Relaxed structures from a DFT study of C on Si's site at the 90° Shockley partial in Si (Fd-3m)

They can include metastable forms and reference structures, such as a clean host or a free molecule. Learned potentials proposed many of the starting structures, and made any amorphous part.

The defect in the dipole's cell (CSi575, charge +2), relaxed in r2SCAN:
576
Lattice="18.8433 -18.9121 -0.0004 21.0148 18.9121 -0.0003 0 0 15.3992" pbc="T T T"
Si 23.079 -12.991 0.047
Si 18.666 -12.202 0.043
Si 25.254 -12.155 0.037
Si 11.928 -9.851 0.035
Si 18.634 -9.839 -0.001
Si 14.167 -9.049 0.002
Si 30.716 5.794 0.049
Si 26.264 9.031 0.012
Si 21.789 9.848 -0.001
Si 28.497 9.845 0.039
Si 15.161 12.183 0.04
Si 21.756 12.211 0.045
Si 17.34 13.005 0.047
Si 21.004 -16.154 0.108
Si 16.552 -15.349 0.098
Si 16.449 -12.987 0.052
Si 7.478 -6.666 0.057
Si 9.707 -5.795 0.051
Si 9.698 -3.378 0.071
Si 5.071 -2.754 0.114
Si 35.351 2.761 0.112
Si 8.648 2.894 0.131
Si 30.729 3.382 0.07
Si 4.342 3.565 0.106
Si 32.946 6.662 0.054
Si 23.974 12.991 0.053
Si 17.233 15.36 0.107
Si 23.871 15.354 0.1
Si 19.417 16.161 0.11
Si 31.74 -2.819 0.151
Si 37.948 -0.391 0.198
Si 2.481 0.399 0.201
Si 4.739 -0.397 0.265
Si 35.696 0.408 0.264
Si 9.091 0.616 0.534
Si 31.227 -0.553 0.609
Si 11.363 0.627 1.421
Si 28.859 -0.506 1.737
Si 15.752 -0.394 1.686
Si 18.017 0.395 1.747
Si 24.781 0.405 1.723
Si 26.363 -5.92 1.843
Si 26.428 -3.584 1.812
Si 13.151 -3.477 1.823
Si 19.915 -3.533 1.827
Si 28.62 -2.843 1.839
Si 15.451 -2.742 1.816
Si 22.155 -2.728 1.818
Si 22.489 -0.386 1.779
Si 18.289 2.747 1.81
Si 24.97 2.752 1.802
Si 11.776 2.911 1.78
Si 27.275 3.408 1.836
Si 20.525 3.549 1.82
Si 13.99 3.601 1.796
Si 14.05 5.942 1.839
Si 15.291 -9.838 1.932
Si 21.943 -9.841 1.918
Si 28.517 -9.792 1.862
Si 17.523 -9.053 1.919
Si 24.139 -9.034 1.907
Si 30.729 -6.769 1.859
Si 17.562 -6.687 1.876
Si 24.161 -6.688 1.866
Si 13.083 -5.86 1.88
Si 19.796 -5.895 1.866
Si 27.352 5.808 1.906
Si 20.633 5.911 1.864
Si 16.257 6.709 1.861
Si 22.866 6.697 1.873
Si 9.684 6.803 1.858
Si 16.278 9.056 1.906
Si 22.901 9.061 1.919
Si 11.899 9.824 1.861
Si 25.135 9.836 1.932
Si 18.477 9.855 1.917
Si 17.689 -16.142 2.031
Si 19.891 -15.352 2.025
Si 13.086 -13.019 1.985
Si 19.78 -12.993 1.975
Si 15.313 -12.209 1.972
Si 21.98 -12.199 1.966
Si 10.81 -9.037 1.963
Si 10.827 -6.63 1.964
Si 32.908 -5.957 1.965
Si 6.322 -5.894 1.986
Si 32.835 -3.62 2.044
Si 6.247 -3.52 2.026
Si 34.98 -2.756 2.041
Si 8.469 -2.654 2.032
Si 31.958 2.657 2.033
Si 5.438 2.765 2.042
Si 34.178 3.525 2.026
Si 7.569 3.66 2.043
Si 7.505 5.992 1.969
Si 29.593 6.606 1.967
Si 29.608 9.016 1.965
Si 18.44 12.212 1.966
Si 25.111 12.21 1.972
Si 20.641 13.001 1.975
Si 20.531 15.36 2.026
Si 22.734 16.147 2.033
Si 1.408 -0.403 2.12
Si 39.014 0.408 2.121
Si 34.633 -0.409 2.206
Si 5.806 0.417 2.214
Si 8.088 -0.316 2.395
Si 32.366 0.334 2.393
Si 12.378 -0.307 3.416
C 28.011 0.31 3.468
Si 26.063 -0.288 3.576
Si 14.673 0.407 3.586
Si 29.638 -3.747 3.746
Si 16.554 -3.54 3.747
Si 23.255 -3.478 3.741
Si 18.817 -2.75 3.743
Si 25.494 -2.651 3.717
Si 12.027 -2.649 3.74
Si 19.099 -0.397 3.677
Si 21.359 0.408 3.676
Si 28.309 2.31 3.687
Si 14.998 2.753 3.714
Si 21.617 2.762 3.742
Si 17.22 3.541 3.737
Si 23.878 3.543 3.743
Si 10.773 3.759 3.731
Si 18.64 -9.833 3.848
Si 25.222 -9.823 3.837
Si 20.858 -9.035 3.837
Si 27.419 -9.047 3.789
Si 14.192 -6.678 3.809
Si 20.901 -6.668 3.795
Si 27.419 -6.728 3.771
Si 29.638 -6.049 3.777
Si 16.447 -5.906 3.794
Si 23.12 -5.851 3.784
Si 17.324 5.9 3.782
Si 23.973 5.906 3.793
Si 10.777 6.065 3.772
Si 12.995 6.749 3.768
Si 19.539 6.699 3.793
Si 26.229 6.659 3.808
Si 12.995 9.071 3.79
Si 19.571 9.061 3.838
Si 15.194 9.846 3.833
Si 21.788 9.847 3.848
Si 16.553 -15.349 3.948
Si 16.452 -12.986 3.902
Si 23.078 -12.993 3.897
Si 18.669 -12.199 3.893
Si 25.253 -12.159 3.887
Si 11.913 -9.88 3.884
Si 14.155 -9.065 3.851
Si 7.477 -6.664 3.905
Si 9.707 -5.795 3.899
Si 9.698 -3.378 3.921
Si 30.651 3.256 3.907
Si 30.679 5.715 3.894
Si 32.918 6.62 3.902
Si 26.26 9.043 3.852
Si 28.496 9.848 3.885
Si 15.161 12.184 3.884
Si 21.755 12.211 3.895
Si 17.341 13.004 3.897
Si 23.974 12.99 3.903
Si 23.871 15.353 3.95
Si 21.004 -16.154 3.958
Si 31.754 -2.86 3.98
Si 5.07 -2.754 3.964
Si 35.353 2.758 3.962
Si 8.648 2.894 3.981
Si 4.341 3.564 3.957
Si 17.235 15.358 3.955
Si 19.417 16.161 3.959
Si 4.739 -0.398 4.116
Si 37.938 -0.393 4.053
Si 2.481 0.398 4.052
Si 35.679 0.402 4.12
Si 31.277 -0.572 4.334
Si 9.091 0.616 4.385
Si 28.93 -0.472 5.003
Si 11.363 0.627 5.271
Si 15.753 -0.394 5.535
Si 24.767 0.405 5.489
Si 26.44 -3.571 5.643
Si 28.62 -2.792 5.58
Si 22.477 -0.382 5.569
Si 18.018 0.396 5.595
Si 11.777 2.91 5.63
Si 27.289 3.39 5.619
Si 13.99 3.601 5.646
Si 28.517 -9.794 5.713
Si 30.733 -6.778 5.711
Si 17.56 -6.689 5.722
Si 24.167 -6.683 5.712
Si 13.083 -5.86 5.728
Si 19.794 -5.895 5.712
Si 26.371 -5.911 5.687
Si 13.151 -3.477 5.672
Si 19.913 -3.533 5.668
Si 15.451 -2.742 5.665
Si 22.152 -2.725 5.654
Si 18.289 2.748 5.66
Si 24.977 2.746 5.668
Si 20.525 3.549 5.669
Si 27.351 5.798 5.697
Si 14.051 5.942 5.69
Si 20.633 5.911 5.714
Si 16.257 6.709 5.711
Si 22.866 6.696 5.722
Si 9.684 6.801 5.709
Si 11.9 9.817 5.715
Si 13.079 -13.027 5.831
Si 19.781 -12.992 5.824
Si 15.307 -12.215 5.818
Si 21.981 -12.198 5.815
Si 15.288 -9.842 5.779
Si 21.945 -9.839 5.767
Si 17.521 -9.055 5.766
Si 10.81 -9.039 5.808
Si 24.142 -9.03 5.755
Si 10.826 -6.631 5.81
Si 32.911 -5.966 5.814
Si 6.322 -5.894 5.835
Si 7.505 5.991 5.819
Si 29.591 6.601 5.801
Si 29.608 9.012 5.805
Si 16.277 9.057 5.755
Si 22.901 9.061 5.768
Si 25.135 9.836 5.779
Si 18.477 9.855 5.767
Si 18.439 12.212 5.817
Si 25.11 12.21 5.822
Si 20.641 13.001 5.825
Si 17.689 -16.142 5.881
Si 19.892 -15.352 5.875
Si 32.845 -3.632 5.887
Si 6.246 -3.52 5.876
Si 34.982 -2.758 5.889
Si 8.469 -2.654 5.882
Si 31.937 2.637 5.869
Si 5.438 2.764 5.893
Si 34.163 3.513 5.867
Si 7.569 3.658 5.893
Si 20.529 15.36 5.876
Si 22.733 16.147 5.883
Si 1.407 -0.403 5.97
Si 39.013 0.408 5.97
Si 34.582 -0.418 6.053
Si 5.806 0.417 6.065
Si 8.088 -0.316 6.245
Si 32.286 0.305 6.234
Si 28.05 0.326 7.193
Si 12.379 -0.307 7.265
Si 25.766 -0.384 7.431
Si 14.673 0.408 7.436
Si 29.633 -3.674 7.543
Si 19.113 -0.396 7.518
Si 21.381 0.407 7.509
Si 27.423 -9.036 7.638
Si 20.885 -6.684 7.643
Si 27.426 -6.713 7.617
Si 29.634 -5.994 7.599
Si 16.453 -5.901 7.642
Si 23.099 -5.88 7.631
Si 16.559 -3.535 7.594
Si 23.21 -3.52 7.587
Si 18.822 -2.747 7.589
Si 25.431 -2.728 7.559
Si 12.027 -2.65 7.589
Si 28.393 2.652 7.582
Si 14.998 2.754 7.565
Si 21.616 2.761 7.59
Si 17.22 3.542 7.587
Si 23.872 3.546 7.594
Si 10.774 3.758 7.581
Si 17.323 5.902 7.633
Si 23.976 5.906 7.64
Si 10.777 6.064 7.623
Si 26.239 6.638 7.636
Si 12.996 6.746 7.62
Si 19.539 6.699 7.643
Si 12.997 9.068 7.643
Si 16.446 -12.99 7.749
Si 23.08 -12.99 7.747
Si 18.664 -12.204 7.741
Si 25.255 -12.154 7.736
Si 11.927 -9.854 7.733
Si 18.633 -9.84 7.697
Si 25.225 -9.817 7.685
Si 14.165 -9.051 7.699
Si 20.849 -9.047 7.686
Si 14.199 -6.668 7.657
Si 9.707 -5.796 7.747
Si 30.714 5.788 7.744
Si 26.264 9.029 7.69
Si 19.571 9.061 7.689
Si 15.195 9.844 7.684
Si 21.788 9.848 7.698
Si 28.497 9.843 7.729
Si 15.161 12.181 7.736
Si 21.754 12.211 7.745
Si 17.34 13.005 7.748
Si 21.004 -16.154 7.808
Si 16.546 -15.353 7.794
Si 7.478 -6.667 7.752
Si 9.698 -3.379 7.769
Si 31.777 -2.873 7.833
Si 5.07 -2.755 7.814
Si 35.343 2.756 7.806
Si 8.649 2.893 7.831
Si 30.721 3.375 7.761
Si 4.342 3.565 7.806
Si 32.943 6.659 7.751
Si 23.973 12.99 7.753
Si 17.233 15.36 7.808
Si 23.869 15.353 7.8
Si 19.415 16.162 7.809
Si 37.925 -0.393 7.894
Si 2.479 0.398 7.902
Si 4.737 -0.398 7.966
Si 35.66 0.399 7.956
Si 31.326 -0.603 8.246
Si 9.093 0.615 8.235
Si 29.052 -0.604 9.087
Si 11.366 0.626 9.123
Si 15.758 -0.394 9.382
Si 22.431 -0.381 9.446
Si 18.024 0.395 9.439
Si 24.691 0.41 9.383
Si 30.723 -6.751 9.544
Si 26.367 -5.915 9.537
Si 26.431 -3.577 9.496
Si 13.154 -3.475 9.521
Si 19.906 -3.535 9.52
Si 28.641 -2.88 9.471
Si 15.455 -2.74 9.513
Si 22.141 -2.731 9.508
Si 18.29 2.747 9.508
Si 24.978 2.754 9.514
Si 11.777 2.911 9.481
Si 20.525 3.548 9.518
Si 27.276 3.483 9.515
Si 13.99 3.602 9.499
Si 14.05 5.944 9.544
Si 15.291 -9.838 9.629
Si 21.942 -9.842 9.616
Si 28.517 -9.789 9.561
Si 17.522 -9.054 9.617
Si 24.14 -9.034 9.604
Si 17.559 -6.688 9.573
Si 24.163 -6.688 9.562
Si 13.086 -5.856 9.578
Si 19.791 -5.898 9.563
Si 20.636 5.91 9.562
Si 27.341 5.859 9.576
Si 16.257 6.711 9.563
Si 22.869 6.697 9.57
Si 9.684 6.805 9.557
Si 16.276 9.059 9.609
Si 22.902 9.062 9.617
Si 11.895 9.838 9.555
Si 25.139 9.829 9.623
Si 18.476 9.856 9.619
Si 17.684 -16.144 9.728
Si 19.888 -15.353 9.723
Si 13.085 -13.016 9.682
Si 19.778 -12.994 9.673
Si 15.312 -12.21 9.669
Si 21.979 -12.2 9.664
Si 10.814 -9.029 9.659
Si 10.829 -6.624 9.661
Si 32.912 -5.971 9.668
Si 6.323 -5.896 9.683
Si 32.848 -3.641 9.747
Si 6.247 -3.522 9.725
Si 34.98 -2.752 9.743
Si 8.47 -2.655 9.731
Si 31.952 2.663 9.727
Si 5.438 2.765 9.742
Si 34.174 3.524 9.721
Si 7.569 3.66 9.742
Si 7.505 5.994 9.668
Si 29.597 6.625 9.658
Si 29.611 9.029 9.659
Si 18.436 12.214 9.669
Si 25.113 12.205 9.668
Si 20.639 13.002 9.676
Si 20.526 15.361 9.728
Si 22.731 16.146 9.734
Si 1.4 -0.404 9.818
Si 39.001 0.405 9.817
Si 34.607 -0.406 9.918
Si 5.807 0.417 9.913
Si 8.088 -0.317 10.094
Si 32.329 0.332 10.108
Si 12.385 -0.306 11.116
Si 28.06 0.322 11.135
Si 25.767 -0.39 11.285
Si 14.683 0.405 11.288
Si 29.643 -3.724 11.43
Si 16.557 -3.536 11.446
Si 23.206 -3.523 11.439
Si 18.818 -2.749 11.442
Si 25.426 -2.732 11.413
Si 12.031 -2.648 11.44
Si 19.094 -0.396 11.377
Si 21.348 0.41 11.377
Si 28.4 2.662 11.434
Si 15 2.752 11.415
Si 21.614 2.763 11.442
Si 17.222 3.539 11.437
Si 23.873 3.55 11.442
Si 10.774 3.761 11.43
Si 18.634 -9.839 11.547
Si 25.222 -9.82 11.535
Si 20.849 -9.047 11.536
Si 27.42 -9.039 11.488
Si 14.198 -6.667 11.508
Si 20.883 -6.685 11.493
Si 27.422 -6.718 11.468
Si 29.639 -6.03 11.469
Si 16.452 -5.901 11.493
Si 23.098 -5.882 11.481
Si 17.326 5.9 11.483
Si 23.975 5.912 11.493
Si 10.776 6.067 11.472
Si 19.542 6.697 11.492
Si 26.229 6.671 11.507
Si 12.992 6.761 11.469
Si 12.988 9.088 11.491
Si 19.573 9.059 11.538
Si 15.192 9.85 11.539
Si 21.79 9.847 11.548
Si 16.55 -15.35 11.647
Si 16.448 -12.988 11.601
Si 23.078 -12.992 11.596
Si 18.666 -12.203 11.592
Si 25.254 -12.156 11.586
Si 11.929 -9.849 11.584
Si 14.167 -9.049 11.55
Si 7.479 -6.661 11.604
Si 9.709 -5.792 11.599
Si 9.7 -3.376 11.62
Si 30.727 3.386 11.617
Si 30.717 5.798 11.597
Si 32.947 6.665 11.602
Si 26.26 9.051 11.551
Si 28.497 9.852 11.584
Si 15.156 12.187 11.596
Si 21.756 12.21 11.594
Si 17.336 13.008 11.6
Si 23.977 12.984 11.602
Si 23.872 15.349 11.649
Si 21.002 -16.154 11.657
Si 31.771 -2.87 11.684
Si 5.071 -2.756 11.663
Si 2.479 0.398 11.747
Si 35.349 2.76 11.661
Si 8.649 2.895 11.68
Si 4.341 3.565 11.655
Si 17.227 15.363 11.662
Si 19.412 16.162 11.662
Si 4.737 -0.399 11.813
Si 37.932 -0.391 11.754
Si 35.671 0.404 11.824
Si 31.33 -0.597 12.108
Si 9.093 0.616 12.083
Si 29.068 -0.606 13.026
Si 11.366 0.627 12.97
Si 15.761 -0.394 13.241
Si 24.687 0.409 13.23
Si 28.636 -2.884 13.333
Si 22.429 -0.382 13.297
Si 18.029 0.394 13.306
Si 11.777 2.911 13.33
Si 13.99 3.603 13.345
Si 28.515 -9.788 13.413
Si 17.559 -6.688 13.424
Si 24.161 -6.689 13.413
Si 30.719 -6.748 13.423
Si 13.087 -5.856 13.429
Si 19.791 -5.898 13.413
Si 26.365 -5.916 13.389
Si 26.426 -3.578 13.35
Si 13.155 -3.474 13.373
Si 19.906 -3.536 13.373
Si 15.456 -2.741 13.367
Si 22.142 -2.732 13.361
Si 18.29 2.747 13.36
Si 24.976 2.754 13.36
Si 20.524 3.548 13.37
Si 27.276 3.479 13.365
Si 14.05 5.945 13.387
Si 20.636 5.909 13.415
Si 27.342 5.856 13.43
Si 16.258 6.709 13.411
Si 22.868 6.698 13.423
Si 9.684 6.806 13.408
Si 11.894 9.84 13.42
Si 13.086 -13.016 13.534
Si 19.78 -12.993 13.524
Si 15.313 -12.21 13.52
Si 21.98 -12.199 13.515
Si 15.291 -9.837 13.48
Si 21.942 -9.842 13.467
Si 17.522 -9.054 13.467
Si 10.815 -9.028 13.511
Si 24.139 -9.035 13.455
Si 10.829 -6.624 13.512
Si 32.904 -5.952 13.529
Si 6.323 -5.895 13.536
Si 7.505 5.994 13.519
Si 29.598 6.627 13.511
Si 29.611 9.03 13.511
Si 16.278 9.056 13.457
Si 22.902 9.062 13.469
Si 25.138 9.83 13.487
Si 18.477 9.855 13.466
Si 18.439 12.213 13.516
Si 25.113 12.206 13.525
Si 20.641 13.001 13.525
Si 17.688 -16.142 13.58
Si 19.891 -15.352 13.574
Si 32.829 -3.615 13.614
Si 6.248 -3.521 13.575
Si 8.47 -2.654 13.581
Si 34.972 -2.746 13.599
Si 31.952 2.659 13.58
Si 5.438 2.765 13.591
Si 34.174 3.524 13.573
Si 7.569 3.661 13.592
Si 20.53 15.36 13.576
Si 22.734 16.145 13.581
Si 1.41 -0.404 13.667
Si 39.018 0.409 13.667
Si 34.598 -0.401 13.78
Si 5.806 0.417 13.762
Si 8.088 -0.316 13.943
Si 32.305 0.327 13.992
Si 12.378 -0.307 14.965
Si 25.766 -0.387 15.131
Si 28.054 0.316 15.083
Si 14.673 0.408 15.136
Si 19.118 -0.397 15.24
Si 27.42 -9.037 15.339
Si 20.884 -6.684 15.344
Si 27.419 -6.715 15.322
Si 29.625 -5.996 15.34
Si 16.454 -5.901 15.345
Si 23.098 -5.881 15.333
Si 29.617 -3.677 15.314
Si 16.561 -3.535 15.299
Si 23.21 -3.522 15.291
Si 18.824 -2.748 15.297
Si 25.431 -2.731 15.272
Si 12.028 -2.65 15.29
Si 21.389 0.405 15.25
Si 28.398 2.659 15.285
Si 14.998 2.754 15.263
Si 21.614 2.761 15.293
Si 17.221 3.541 15.287
Si 23.868 3.548 15.287
Si 10.773 3.759 15.279
Si 17.324 5.9 15.332
Si 23.975 5.908 15.344
Si 10.776 6.065 15.321
Si 12.995 6.749 15.317
Si 19.539 6.699 15.342
Si 12.995 9.072 15.339
Si 25.223 -9.818 15.387
Si 20.85 -9.047 15.387
Si 14.2 -6.667 15.359
Si 26.238 6.64 15.375
Si 19.572 9.061 15.387
Si 15.194 9.846 15.385
